Relaxed point defects in MgCd2ZnTe4 (I-4)

Each is one defect in a periodic cell, named by the atoms that it adds and removes. Nearby atoms may have rearranged, and its site needn't be the most stable one. Unless it was free, the lattice is the bulk crystal's, which may come from another functional.

Cd in place of one Te atom (Cd13Mg6Te23Zn6, charge -3, atomic moments summing to 0.4 μB), relaxed in r2SCAN+rVV10:
48
Lattice="3.1933 -9.5798 -6.3829 3.1933 9.5798 -6.3829 9.5798 -3.1933 6.3829" pbc="T T T"
Cd 6.31 3.211 -9.588
Cd 6.432 -3.364 -9.546
Zn 9.501 -0.028 -9.529
Te 4.722 -1.616 -8.074
Te 4.578 4.888 -8.09
Te 8.206 -4.926 -8.011
Te 11.023 -1.594 -8.012
Te 7.991 1.539 -8.011
Cd 6.445 -6.365 -6.356
Mg 3.204 -3.21 -6.403
Cd 6.308 -0.062 -6.333
Mg 9.51 -3.167 -6.24
Te 4.68 1.819 -4.992
Te 11.32 -4.813 -4.914
Te 11.316 1.804 -4.904
Te 14.302 -1.734 -4.778
Te 7.871 4.764 -4.819
Te 4.858 -4.664 -4.707
Te 4.806 8.031 -4.728
Te 7.871 -8.118 -4.649
Te 7.989 -1.496 -4.624
Cd 9.629 -6.337 -3.261
Zn 12.735 -3.329 -3.252
Zn 6.476 3.009 -3.304
Zn 6.433 -3.062 -3.227
Cd 3.304 0.114 -3.246
Cd 9.597 6.256 -3.103
Cd 7.56 0.887 -2.421
Cd 10.319 1.266 -2.16
Te 11.157 -1.736 -1.935
Te 11.308 -8.069 -1.679
Te 7.868 -4.712 -1.697
Te 4.967 -1.505 -1.605
Te 1.55 1.603 -1.568
Te 11.183 4.572 -1.543
Mg 12.467 -0.024 -0.204
Cd 9.57 -9.6 -0.056
Cd 3.183 -3.125 -0.136
Cd 9.62 -3.142 -0.083
Mg 12.721 6.291 -0.052
Mg 6.343 -6.341 -0.041
Cd 8.569 2.112 0.032
Mg 6.577 0.121 0.159
Te 11.208 -4.796 1.605
Te 11.058 1.493 1.66
Te 8.07 -1.626 1.752
Zn 9.559 -6.212 3.094
Zn 9.673 -0.071 3.215

Zn in place of one Te atom (Cd12Mg6Te23Zn7, charge -4), loosely relaxed in r2SCAN+rVV10:
48
Lattice="3.1933 -9.5798 -6.3829 3.1933 9.5798 -6.3829 9.5798 -3.1933 6.3829" pbc="T T T"
Cd 6.324 -3.326 -9.627
Cd 6.356 3.19 -9.58
Zn 9.53 -0.017 -9.515
Te 8.118 -4.786 -8.057
Te 4.597 4.813 -8.068
Te 4.713 -1.561 -8.042
Te 11.072 -1.588 -8.003
Te 8.024 1.535 -7.964
Cd 6.535 -6.355 -6.375
Mg 3.222 -3.181 -6.36
Mg 9.532 -3.217 -6.274
Cd 6.282 -0.01 -6.259
Te 11.362 -4.797 -4.892
Te 14.337 -1.735 -4.788
Te 11.289 1.69 -4.805
Te 4.83 1.854 -4.791
Te 7.958 4.826 -4.822
Te 4.881 -4.692 -4.702
Te 7.966 -1.622 -4.69
Te 4.815 8.073 -4.726
Te 7.916 -8.11 -4.634
Cd 9.659 -6.305 -3.264
Zn 12.732 -3.285 -3.248
Zn 6.393 -3.063 -3.165
Cd 3.377 0.097 -3.193
Cd 9.678 6.304 -3.11
Zn 6.928 3.232 -2.888
Cd 9.564 0.504 -2.626
Zn 7.124 0.997 -2.243
Te 11.354 -8.03 -1.682
Te 7.903 -4.714 -1.653
Te 11.298 -1.71 -1.74
Te 1.584 1.663 -1.593
Te 4.921 -1.58 -1.528
Te 11.189 4.56 -1.515
Cd 8.521 2.462 -0.619
Cd 9.616 -9.561 -0.057
Cd 3.139 -3.181 -0.111
Mg 6.405 -6.362 0.021
Cd 9.637 -3.159 -0.021
Mg 12.621 -0.029 -0.008
Mg 6.679 0.231 0.11
Te 10.993 1.615 1.499
Te 11.192 -4.839 1.688
Te 8.124 -1.545 1.753
Zn 9.524 -6.301 3.156
Zn 9.774 0.039 3.152
Mg 9.565 -3.267 6.276

Zn in place of one Te atom (Cd12Mg6Te23Zn7, charge -3, atomic moments summing to 0.4 μB), relaxed in r2SCAN+rVV10:
48
Lattice="3.1933 -9.5798 -6.3829 3.1933 9.5798 -6.3829 9.5798 -3.1933 6.3829" pbc="T T T"
Cd 6.37 -3.152 -9.602
Zn 9.572 0.011 -9.566
Cd 6.344 3.191 -9.563
Te 11.094 -1.581 -8.062
Te 7.99 -4.799 -8.037
Te 4.685 -1.539 -8.011
Te 8.06 1.545 -8.005
Te 4.7 4.915 -8.039
Mg 9.607 -3.269 -6.4
Cd 6.392 -6.365 -6.338
Cd 6.386 -0.026 -6.318
Mg 9.554 3.202 -6.304
Te 4.76 1.759 -4.887
Te 11.312 -4.749 -4.797
Te 8.005 -1.729 -4.801
Te 14.326 -1.718 -4.786
Te 11.248 1.639 -4.769
Te 7.83 4.744 -4.784
Te 4.867 8.088 -4.781
Te 7.947 -8.082 -4.711
Te 4.838 -4.655 -4.675
Cd 9.592 -6.306 -3.207
Zn 12.771 -3.243 -3.241
Zn 6.442 -3.086 -3.192
Cd 3.281 0.059 -3.213
Zn 12.68 3.215 -3.195
Cd 9.628 6.24 -3.171
Zn 6.291 3.131 -3.123
Cd 9.465 0.085 -2.881
Zn 7.734 1.661 -2.12
Te 11.329 -8.038 -1.684
Te 11.317 -1.73 -1.694
Te 7.86 -4.714 -1.604
Te 5.102 -1.41 -1.621
Te 1.51 1.583 -1.57
Te 11.079 4.473 -1.516
Cd 9.585 -9.557 -0.058
Cd 3.356 -3.048 -0.142
Mg 12.686 0.046 -0.101
Mg 12.67 6.233 -0.083
Mg 12.757 -6.379 0.025
Cd 9.606 -3.153 0.018
Mg 6.78 0.387 -0.019
Cd 8.933 2.408 0.007
Te 11.125 -4.867 1.697
Te 8.032 -1.523 1.701
Te 11.142 1.483 1.675
Zn 9.674 -0.073 3.201

One interstitial Cd atom (Cd33Mg16Te64Zn16, charge +2), relaxed in r2SCAN+rVV10:
129
Lattice="0 -12.773 -12.7658 -12.773 0 -12.7658 12.773 0 -12.7658" pbc="T T T"
Cd 0.009 -9.572 -35.065
Zn -3.035 -12.619 -34.949
Te 1.706 -11.237 -33.55
Cd 0.013 -12.753 -31.893
Mg -3.176 -9.572 -31.904
Cd 0.007 -6.398 -31.895
Te -1.536 -11.075 -30.257
Te 4.884 -11.066 -30.281
Te 1.551 -8.078 -30.258
Cd 3.049 -12.615 -28.852
Cd -3.021 -6.543 -28.845
Zn -6.382 -9.615 -28.723
Zn 0.009 -9.58 -28.725
Cd 3.203 -6.38 -28.703
Te -4.887 -11.119 -27.17
Te 7.918 -11.075 -27.203
Te 4.905 -8.033 -27.172
Te 1.513 -4.719 -27.168
Te 1.486 -11.085 -27.126
Te -1.459 -8.073 -27.12
Mg -6.387 -6.525 -25.554
Mg 6.401 -12.628 -25.547
Cd -9.577 -9.61 -25.518
Cd -3.199 -9.611 -25.51
Cd 3.216 -9.54 -25.512
Mg 0.041 -6.372 -25.521
Cd -3.032 -3.187 -25.526
Te -8.034 -11.284 -23.885
Te -1.645 -11.277 -23.874
Te 4.733 -11.254 -23.868
Te 11.14 -11.261 -23.901
Te -4.719 -7.896 -23.87
Te 1.661 -7.879 -23.871
Te 8.048 -7.868 -23.883
Te -1.626 -4.906 -23.854
Te 4.742 -4.888 -23.882
Te 1.67 -1.493 -23.883
Zn -9.574 -12.77 -22.337
Zn 3.184 -12.744 -22.335
Cd -6.378 -9.611 -22.338
Cd 0.005 -9.577 -22.332
Cd 6.39 -9.539 -22.334
Zn -3.175 -6.411 -22.329
Zn 3.206 -6.379 -22.342
Cd 0.044 -3.186 -22.327
Zn -9.72 -6.518 -22.184
Cd -6.388 -3.193 -22.144
Te -4.674 -11.237 -20.792
Te 1.697 -11.232 -20.788
Te 8.061 -11.221 -20.774
Te -8.047 -7.927 -20.781
Te -1.685 -7.922 -20.788
Te 4.691 -7.913 -20.786
Te 11.083 -7.913 -20.784
Te -4.656 -4.879 -20.769
Te 1.707 -4.858 -20.788
Te 8.092 -4.85 -20.803
Te -1.675 -1.553 -20.773
Te 4.698 -1.53 -20.802
Mg -3.185 -9.577 -19.153
Mg 3.199 -9.577 -19.153
Cd 6.399 -6.375 -19.169
Mg 3.209 -3.19 -19.178
Cd 0.007 -12.769 -19.141
Mg -9.581 -9.574 -19.144
Cd -6.384 -6.376 -19.102
Cd 0.006 -6.382 -19.143
Mg -9.572 -3.188 -19.116
Mg -3.192 -3.188 -19.119
Cd -6.377 -0.003 -19.101
Te -1.526 -11.065 -17.513
Te 4.84 -11.077 -17.504
Te -4.827 -8.076 -17.507
Te 1.536 -8.091 -17.516
Te 7.907 -8.084 -17.505
Te -7.925 -4.683 -17.49
Te -1.536 -4.694 -17.505
Te 4.839 -4.7 -17.516
Te 11.244 -4.662 -17.508
Te -4.839 -1.698 -17.488
Te 1.546 -1.722 -17.51
Te 7.953 -1.68 -17.519
Zn 6.4 -3.193 -16.065
Cd -3.173 -12.747 -15.97
Zn 0.004 -9.577 -15.959
Zn -6.378 -9.54 -15.962
Cd 3.185 -6.407 -15.978
Zn -12.73 -3.196 -15.957
Zn -0.03 -3.187 -15.96
Cd -3.192 -6.377 -15.935
Zn -6.383 -3.192 -15.946
Cd -9.571 0.001 -15.931
Cd -3.191 0 -15.94
Te 7.929 -4.773 -14.451
Te 4.871 -1.608 -14.455
Te 1.494 -11.109 -14.411
Te 4.864 -8.08 -14.44
Te -1.485 -8.042 -14.413
Te 1.477 -4.753 -14.445
Te -4.886 -4.72 -14.407
Te -7.874 -1.658 -14.407
Te -1.499 -1.661 -14.406
Te 11.31 -1.629 -14.441
Cd -3.184 -9.542 -12.753
Mg -6.378 -6.37 -12.763
Mg -0.02 -6.381 -12.762
Cd -9.558 -3.189 -12.752
Cd -3.201 -3.188 -12.754
Cd 3.047 -3.181 -12.778
Mg -12.739 0 -12.76
Mg -6.381 -0.008 -12.764
Mg -0.025 -0.005 -12.764
Cd 6.402 -3.19 -12.63
Te 1.651 -7.886 -11.133
Te -1.656 -4.886 -11.122
Te 4.716 -4.919 -11.115
Te -4.729 -1.492 -11.116
Te 1.639 -1.474 -11.096
Te 8.064 -1.457 -11.101
Zn -3.185 -6.383 -9.574
Cd -6.38 -3.19 -9.574
Cd -0.032 -3.19 -9.569
Zn -3.192 -0.002 -9.578
Te 1.686 -4.819 -8.008
Te -1.691 -1.521 -8.024
Te 4.664 -1.498 -8.001
Mg -3.19 -3.192 -6.413
Cd -6.376 -0.005 -6.408
Te 1.547 -1.683 -4.734

One interstitial Zn atom (Cd32Mg16Te64Zn17, charge +2), relaxed in r2SCAN+rVV10:
129
Lattice="0 -12.773 -12.7658 -12.773 0 -12.7658 12.773 0 -12.7658" pbc="T T T"
Cd 0.01 -9.581 -35.06
Zn -3.065 -12.659 -34.965
Te 1.708 -11.242 -33.545
Cd -6.376 -12.771 -31.855
Cd 0.027 -12.764 -31.878
Mg -3.173 -9.579 -31.898
Mg 3.2 -9.592 -31.895
Cd 0.008 -6.405 -31.884
Te -1.531 -11.083 -30.254
Te 4.872 -11.095 -30.252
Te 1.557 -8.088 -30.253
Cd 3.115 -12.692 -28.763
Cd -3.056 -6.511 -28.797
Zn -6.374 -9.609 -28.713
Zn 0.022 -9.597 -28.718
Cd 3.206 -6.389 -28.697
Te -4.884 -11.122 -27.166
Te 7.917 -11.083 -27.19
Te 4.907 -8.044 -27.167
Te 1.516 -4.724 -27.165
Te 1.501 -11.106 -27.125
Te -1.46 -8.076 -27.126
Mg -12.735 -12.768 -25.519
Mg 6.404 -12.641 -25.531
Cd -9.571 -9.61 -25.513
Cd -3.197 -9.61 -25.508
Cd 3.214 -9.549 -25.508
Mg -6.382 -6.511 -25.541
Mg 0.045 -6.385 -25.524
Cd -3 -3.19 -25.511
Te -8.032 -11.287 -23.877
Te -1.648 -11.277 -23.867
Te 4.732 -11.26 -23.86
Te 11.126 -11.275 -23.891
Te -4.717 -7.898 -23.864
Te 1.664 -7.884 -23.866
Te 8.047 -7.874 -23.877
Te 4.745 -4.891 -23.877
Te 1.673 -1.493 -23.878
Te -1.608 -4.919 -23.842
Zn 3.179 -12.742 -22.325
Cd -6.378 -9.611 -22.33
Cd 0.005 -9.578 -22.326
Cd 6.389 -9.544 -22.327
Zn -3.172 -6.415 -22.323
Zn 3.208 -6.381 -22.339
Cd 0.052 -3.187 -22.315
Zn 3.205 -0.003 -22.327
Zn -9.694 -6.502 -22.199
Cd -6.385 -3.19 -22.117
Te -4.675 -11.24 -20.785
Te 1.696 -11.231 -20.778
Te 8.063 -11.233 -20.777
Te -8.049 -7.927 -20.777
Te -1.684 -7.925 -20.778
Te 4.691 -7.916 -20.781
Te 11.086 -7.918 -20.78
Te -4.652 -4.889 -20.753
Te 1.713 -4.861 -20.779
Te 8.096 -4.854 -20.795
Te -1.676 -1.556 -20.77
Te 4.701 -1.536 -20.79
Cd 6.402 -6.381 -19.165
Mg 3.211 -3.194 -19.166
Cd 0.006 -12.771 -19.133
Mg -3.188 -9.58 -19.144
Mg 3.2 -9.576 -19.143
Cd -6.385 -6.383 -19.092
Cd 0.007 -6.382 -19.134
Mg -9.574 -3.192 -19.11
Mg -3.189 -3.189 -19.112
Te -1.527 -11.068 -17.506
Te 4.844 -11.07 -17.491
Te -4.83 -8.084 -17.496
Te 1.539 -8.089 -17.506
Te 7.917 -8.076 -17.492
Te -7.925 -4.686 -17.483
Te -1.535 -4.695 -17.496
Te 4.848 -4.704 -17.508
Te 11.238 -4.671 -17.491
Te -4.839 -1.7 -17.481
Te 1.566 -1.718 -17.486
Te 7.958 -1.681 -17.517
Zn 6.412 -3.195 -16.07
Cd -3.174 -12.749 -15.962
Zn -6.381 -9.557 -15.958
Zn 0.004 -9.579 -15.955
Cd 3.191 -6.408 -15.966
Zn -12.728 -3.201 -15.952
Zn -0.024 -3.185 -15.958
Cd -3.192 -6.38 -15.934
Zn -6.382 -3.196 -15.939
Cd -9.57 0 -15.928
Cd -3.187 -0.003 -15.934
Te 1.498 -11.107 -14.406
Te 4.873 -8.075 -14.426
Te -1.486 -8.045 -14.409
Te 1.473 -4.758 -14.439
Te -4.884 -4.725 -14.402
Te 7.879 -4.699 -14.369
Te -7.875 -1.659 -14.403
Te -1.496 -1.663 -14.401
Te 4.931 -1.69 -14.369
Te 11.321 -1.624 -14.438
Mg -6.377 -6.376 -12.76
Mg -0.022 -6.387 -12.755
Cd 3.024 -3.186 -12.755
Mg -6.381 -0.009 -12.76
Mg -0.028 0 -12.759
Cd -3.184 -9.545 -12.748
Cd -9.557 -3.192 -12.747
Cd -3.199 -3.19 -12.75
Zn 6.41 -3.206 -12.617
Te 4.785 -4.838 -11.159
Te 8.004 -1.546 -11.151
Te 1.662 -7.882 -11.126
Te -1.656 -4.891 -11.114
Te -4.729 -1.494 -11.111
Te 1.627 -1.468 -11.083
Zn -3.185 -6.389 -9.568
Cd -6.377 -3.194 -9.566
Cd -0.036 -3.195 -9.557
Zn -3.193 -0.005 -9.573
Te 1.692 -4.826 -8.009
Te -1.692 -1.523 -8.016
Te 4.659 -1.491 -7.985
Mg -3.184 -3.198 -6.406
Cd -6.378 -0.002 -6.397
Te 1.547 -1.686 -4.729

One Mg vacancy (Cd32Mg15Te64Zn16, charge -2), relaxed in r2SCAN+rVV10:
127
Lattice="0 -12.773 -12.7658 -12.773 0 -12.7658 12.773 0 -12.7658" pbc="T T T"
Te 1.707 -11.247 -33.592
Mg 3.179 -9.602 -31.94
Te -1.537 -11.083 -30.28
Te 4.851 -11.073 -30.274
Te 1.55 -8.085 -30.273
Cd -3.202 -12.77 -28.724
Zn -0.001 -9.578 -28.732
Zn 6.414 -9.603 -28.706
Cd 3.17 -6.365 -28.687
Te -4.898 -11.117 -27.175
Te 1.502 -11.114 -27.176
Te 7.924 -11.116 -27.175
Te -1.491 -8.043 -27.172
Te 4.897 -8.048 -27.183
Te 1.497 -4.695 -27.161
Mg 6.432 -12.771 -25.537
Cd -3.201 -9.574 -25.528
Cd 3.205 -9.575 -25.519
Mg -0.001 -6.351 -25.53
Cd 9.677 -9.684 -25.424
Cd 3.105 -3.086 -25.425
Te 11.289 -11.465 -24.05
Te 1.494 -1.304 -24.05
Te -8.071 -11.285 -23.896
Te -1.649 -11.274 -23.887
Te 4.748 -11.282 -23.89
Te -4.735 -7.881 -23.878
Te 1.651 -7.879 -23.887
Te 8.056 -7.897 -23.907
Te -1.645 -4.855 -23.886
Te 4.724 -4.876 -23.909
Zn 9.669 -12.668 -22.425
Cd 12.684 -9.69 -22.431
Cd -6.411 -9.607 -22.356
Zn -3.169 -6.361 -22.361
Cd 0.092 -3.079 -22.438
Zn 3.117 -0.113 -22.42
Zn 3.199 -12.772 -22.337
Cd 0.005 -9.573 -22.32
Cd 6.405 -9.571 -22.332
Zn 3.198 -6.366 -22.343
Zn 9.58 -6.407 -22.34
Cd 6.375 -3.204 -22.332
Te -4.687 -11.236 -20.791
Te 1.696 -11.245 -20.783
Te 8.097 -11.241 -20.805
Te -8.083 -7.922 -20.794
Te -1.701 -7.915 -20.788
Te 4.69 -7.917 -20.797
Te 11.097 -7.939 -20.812
Te -4.688 -4.854 -20.794
Te 8.091 -4.855 -20.794
Te 1.683 -4.83 -20.818
Te -1.701 -1.53 -20.825
Te 4.688 -1.535 -20.799
Mg 9.583 -9.575 -19.166
Mg -3.173 -3.177 -19.175
Mg 3.197 -3.202 -19.165
Cd 0.004 -0.001 -19.195
Cd 6.389 -12.755 -19.143
Mg -3.171 -9.598 -19.129
Mg 3.202 -9.578 -19.142
Cd -6.385 -6.389 -19.14
Cd 0.021 -6.379 -19.147
Cd 6.39 -6.387 -19.141
Cd 12.758 -6.386 -19.137
Mg 9.578 -3.194 -19.136
Cd 6.395 -0.019 -19.137
Te -1.536 -11.073 -17.469
Te 4.826 -11.093 -17.488
Te -4.838 -8.084 -17.501
Te 1.546 -8.084 -17.502
Te 7.933 -8.087 -17.502
Te -7.932 -4.691 -17.503
Te -1.546 -4.692 -17.506
Te 4.849 -4.688 -17.501
Te 11.231 -4.685 -17.491
Te -4.846 -1.705 -17.512
Te 1.542 -1.695 -17.516
Te 7.955 -1.681 -17.481
Zn 6.371 -9.581 -15.965
Zn 0.003 -3.197 -15.967
Zn 6.41 -3.196 -15.96
Cd 3.203 -0.007 -15.957
Cd 3.081 -12.684 -15.852
Zn 0.109 -9.655 -15.886
Cd -3.166 -6.412 -15.918
Cd 3.203 -6.401 -15.946
Cd 9.572 -6.371 -15.942
Zn -6.413 -3.172 -15.942
Zn 12.672 -3.124 -15.868
Cd 9.695 -0.091 -15.838
Te -1.487 -8.085 -14.403
Te 4.884 -8.062 -14.394
Te -4.893 -4.727 -14.419
Te 1.495 -4.732 -14.408
Te 7.894 -4.711 -14.387
Te -7.923 -1.657 -14.416
Te -1.499 -1.661 -14.412
Te 4.901 -1.659 -14.407
Te 1.317 -11.258 -14.255
Te 11.464 -1.513 -14.245
Cd 3.098 -9.669 -12.854
Mg -6.383 -6.387 -12.764
Mg 0.006 -6.43 -12.768
Mg 6.388 -6.388 -12.773
Cd -3.2 -3.202 -12.755
Cd 3.203 -3.201 -12.762
Cd 9.681 -3.102 -12.847
Mg -6.43 -0.006 -12.775
Mg 0.001 -0.002 -12.77
Te 1.65 -7.922 -11.121
Te -1.647 -4.901 -11.126
Te 4.737 -4.895 -11.111
Te -4.744 -1.495 -11.127
Te 1.652 -1.501 -11.12
Te 8.072 -1.491 -11.125
Zn 3.17 -6.414 -9.595
Cd -0.006 -3.203 -9.557
Cd 6.411 -3.17 -9.588
Zn -3.197 -0.005 -9.575
Te 1.702 -4.858 -8.024
Te -1.693 -1.53 -8.019
Te 4.69 -1.539 -8.023
Mg 3.172 -3.178 -6.363
Cd 0 -0.001 -6.324
Te 1.533 -1.707 -4.704

One Zn vacancy (Cd32Mg16Te64Zn15, charge -2), relaxed in r2SCAN+rVV10:
127
Lattice="0 -12.773 -12.7658 -12.773 0 -12.7658 12.773 0 -12.7658" pbc="T T T"
Zn 3.171 -12.749 -35.086
Cd -0.002 -9.577 -35.041
Te 1.694 -11.243 -33.521
Cd 6.363 -12.746 -31.886
Mg 3.127 -9.494 -31.854
Cd -0.108 -12.693 -31.832
Mg -3.125 -9.66 -31.849
Cd 0.112 -6.455 -31.839
Te 4.805 -11.078 -30.26
Te -1.443 -10.964 -30.161
Te 1.445 -8.187 -30.169
Cd -3.131 -12.681 -28.819
Cd 3.136 -6.475 -28.821
Zn -6.34 -9.581 -28.723
Zn 6.341 -9.579 -28.725
Zn 0 -3.238 -28.728
Cd 3.09 -12.7 -28.602
Cd -3.092 -6.455 -28.598
Te 1.37 -10.989 -27.281
Te -1.364 -8.163 -27.284
Te -4.861 -11.103 -27.166
Te 7.876 -11.113 -27.182
Te 4.864 -8.054 -27.168
Te 1.5 -4.763 -27.187
Mg 0.085 -12.7 -25.604
Cd 3.121 -9.693 -25.596
Cd -3.11 -9.465 -25.599
Mg -0.083 -6.453 -25.602
Mg 6.369 -6.407 -25.55
Mg -6.365 -12.752 -25.549
Cd -9.57 -9.569 -25.519
Cd 9.572 -9.588 -25.52
Mg -6.369 -6.38 -25.539
Cd -3.197 -3.207 -25.53
Cd 3.17 -3.215 -25.545
Te -8.038 -11.282 -23.886
Te -1.654 -11.272 -23.927
Te 4.742 -11.272 -23.885
Te 11.129 -11.271 -23.88
Te -4.735 -7.888 -23.887
Te 1.659 -7.885 -23.928
Te 8.039 -7.878 -23.886
Te -1.644 -4.894 -23.892
Te 4.735 -4.891 -23.89
Te 1.657 -1.494 -23.887
Zn -3.17 -12.75 -22.368
Cd 0.003 -9.577 -22.391
Zn -3.196 -6.384 -22.351
Zn 3.171 -6.407 -22.369
Cd -6.388 -9.572 -22.328
Cd 6.391 -9.584 -22.324
Zn 9.601 -6.408 -22.321
Cd -6.386 -3.192 -22.332
Cd -0.007 -3.192 -22.333
Cd 6.386 -3.193 -22.33
Zn -3.195 -0.004 -22.338
Te -4.688 -11.246 -20.796
Te 1.694 -11.232 -20.804
Te 8.094 -11.233 -20.789
Te -8.089 -7.922 -20.793
Te -1.69 -7.925 -20.804
Te 4.688 -7.911 -20.795
Te 11.079 -7.912 -20.755
Te -4.689 -4.853 -20.788
Te 1.704 -4.853 -20.798
Te 8.087 -4.856 -20.793
Te -1.692 -1.532 -20.795
Te 4.686 -1.529 -20.793
Mg -3.196 -9.575 -19.161
Mg 3.2 -9.583 -19.158
Mg -9.573 -3.203 -19.151
Mg -3.196 -3.179 -19.151
Cd -6.401 -6.382 -19.139
Cd -0.006 -6.378 -19.149
Cd 6.41 -6.41 -19.12
Mg 3.172 -3.172 -19.139
Mg 9.602 -3.212 -19.139
Cd -6.369 -0.001 -19.138
Te -1.544 -11.08 -17.508
Te 4.855 -11.07 -17.503
Te -4.853 -8.09 -17.506
Te 1.546 -8.079 -17.507
Te 7.969 -8.079 -17.491
Te -7.93 -4.689 -17.49
Te -1.542 -4.684 -17.5
Te 4.843 -4.687 -17.515
Te 11.239 -4.718 -17.511
Te -4.838 -1.693 -17.49
Te 1.534 -1.666 -17.511
Te 7.929 -1.698 -17.516
Zn 0 -9.579 -15.962
Cd -3.204 -6.383 -15.957
Zn -6.385 -3.192 -15.962
Zn 6.386 -3.192 -15.958
Zn 0.002 -3.149 -15.962
Cd -9.569 -0.002 -15.955
Cd 3.199 -6.375 -15.94
Cd 9.575 -0.01 -15.942
Te 1.5 -11.112 -14.408
Te -1.499 -8.046 -14.409
Te 4.9 -8.045 -14.415
Te -4.891 -4.725 -14.401
Te 1.492 -4.716 -14.412
Te 7.89 -4.731 -14.43
Te -7.88 -1.658 -14.402
Te 4.883 -1.65 -14.432
Te 11.283 -1.668 -14.414
Te -1.495 -1.621 -14.421
Mg 0.005 -6.381 -12.765
Cd -3.167 -3.167 -12.78
Cd 3.2 -3.174 -12.764
Mg 6.374 -0.007 -12.775
Mg 12.769 -0.004 -12.765
Te 1.645 -7.887 -11.114
Te -1.656 -4.89 -11.122
Te 4.739 -4.887 -11.132
Te -4.732 -1.495 -11.122
Te 1.647 -1.487 -11.128
Te 8.038 -1.497 -11.13
Zn 3.196 -6.38 -9.575
Cd 0.006 -3.187 -9.57
Zn 3.199 0 -9.585
Te 1.696 -4.845 -8.035
Te -1.702 -1.529 -8.03
Te 4.692 -1.53 -8.022
Cd 0.011 -0.005 -6.383
Te 1.544 -1.701 -4.735

One Cd vacancy (Cd31Mg16Te64Zn16, charge -2), relaxed in r2SCAN+rVV10:
127
Lattice="0 -12.773 -12.7658 -12.773 0 -12.7658 12.773 0 -12.7658" pbc="T T T"
Zn 3.123 -12.681 -35.002
Te 1.544 -11.072 -33.735
Cd 0.112 -12.687 -32.018
Mg 3.116 -9.663 -32.011
Te -1.533 -11.081 -30.314
Te 4.829 -11.057 -30.285
Te 1.533 -8.083 -30.316
Zn 0 -9.58 -28.778
Cd -9.605 -12.752 -28.674
Cd -3.173 -12.751 -28.743
Cd 9.579 -12.769 -28.68
Zn 6.387 -9.589 -28.725
Cd 3.17 -6.412 -28.746
Te -4.89 -11.12 -27.18
Te 1.491 -11.11 -27.19
Te 7.894 -11.089 -27.155
Te -1.49 -8.05 -27.191
Te 4.889 -8.04 -27.179
Te 1.504 -4.728 -27.178
Mg -6.405 -12.757 -25.517
Mg 6.4 -12.771 -25.538
Cd -3.197 -9.571 -25.536
Cd 3.199 -9.589 -25.534
Mg -0.002 -6.386 -25.545
Mg 6.404 -6.403 -25.517
Cd 3.173 -3.173 -25.498
Mg 12.693 -12.692 -25.431
Cd 9.67 -9.689 -25.404
Te -8.063 -11.277 -23.891
Te -1.652 -11.276 -23.893
Te 4.743 -11.274 -23.883
Te -4.743 -7.888 -23.886
Te 1.653 -7.887 -23.889
Te 8.06 -7.883 -23.887
Te -1.644 -4.887 -23.887
Te 4.739 -4.89 -23.886
Te 1.656 -1.468 -23.869
Te 11.271 -11.146 -23.698
Zn 9.67 -12.725 -22.431
Cd -6.436 -9.582 -22.332
Cd -0.002 -9.58 -22.329
Cd 6.435 -9.58 -22.328
Zn -3.196 -6.384 -22.347
Zn 3.2 -6.387 -22.336
Cd -0.002 -3.155 -22.326
Cd 6.386 -3.193 -22.303
Zn 9.65 -6.483 -22.236
Te 11.233 -8.087 -20.968
Te 8.117 -11.252 -20.801
Te -4.699 -11.233 -20.793
Te 1.696 -11.241 -20.786
Te -8.118 -7.911 -20.805
Te -1.698 -7.919 -20.786
Te 4.699 -7.927 -20.79
Te -4.692 -4.856 -20.79
Te 1.696 -4.851 -20.791
Te 8.095 -4.862 -20.793
Te -1.697 -1.522 -20.78
Te 4.679 -1.524 -20.791
Cd 6.407 -12.753 -19.158
Mg 9.661 -9.5 -19.245
Cd 12.658 -6.47 -19.246
Cd -6.411 -6.41 -19.16
Mg -3.181 -3.185 -19.16
Mg -3.198 -9.585 -19.14
Mg 3.198 -9.576 -19.14
Cd 0.009 -6.384 -19.127
Cd 6.405 -6.386 -19.135
Mg 3.195 -3.182 -19.143
Mg 9.578 -3.203 -19.143
Cd 6.373 -0.001 -19.135
Te -1.542 -11.07 -17.486
Te 4.841 -11.085 -17.496
Te -4.842 -8.076 -17.498
Te 1.544 -8.088 -17.487
Te 7.947 -8.104 -17.521
Te -7.93 -4.691 -17.504
Te -1.549 -4.696 -17.493
Te 4.843 -4.695 -17.498
Te 11.249 -4.698 -17.516
Te -4.845 -1.699 -17.504
Te 1.524 -1.686 -17.518
Te 7.935 -1.688 -17.496
Zn 6.387 -9.571 -15.961
Cd 9.58 -6.384 -15.97
Zn -6.388 -3.195 -15.957
Zn 0.007 -3.192 -15.958
Zn 6.387 -3.192 -15.958
Zn 12.765 -3.192 -15.955
Cd 3.191 -0.001 -15.972
Zn 0.001 -9.579 -15.909
Cd -3.172 -6.411 -15.906
Cd 3.196 -6.386 -15.919
Te 1.496 -11.101 -14.359
Te -1.493 -8.057 -14.358
Te 4.884 -8.064 -14.395
Te -4.892 -4.725 -14.404
Te 1.48 -4.736 -14.393
Te 7.89 -4.725 -14.411
Te -7.883 -1.663 -14.404
Te -1.504 -1.661 -14.411
Te 4.886 -1.653 -14.413
Te 11.302 -1.642 -14.389
Mg 6.377 -6.384 -12.775
Cd 3.194 -3.203 -12.761
Cd 9.586 -3.176 -12.76
Mg 0.005 -0.003 -12.779
Mg 0.086 -6.458 -12.674
Cd -3.173 -3.215 -12.732
Cd 3.111 -9.464 -12.647
Te -1.655 -4.922 -11.106
Te 4.732 -4.894 -11.122
Te -4.74 -1.498 -11.12
Te 1.644 -1.502 -11.119
Te 8.043 -1.492 -11.119
Te 1.502 -8.012 -10.944
Zn 3.103 -6.438 -9.673
Cd 0 -3.236 -9.56
Cd 6.386 -3.193 -9.584
Zn -3.2 -0.001 -9.572
Zn 3.196 -0.005 -9.579
Te 1.696 -4.872 -8.017
Te -1.696 -1.536 -8.026
Te 4.689 -1.534 -8.022
Mg 3.177 -3.209 -6.397
Cd -0.009 -0.002 -6.36
Te 1.549 -1.694 -4.731
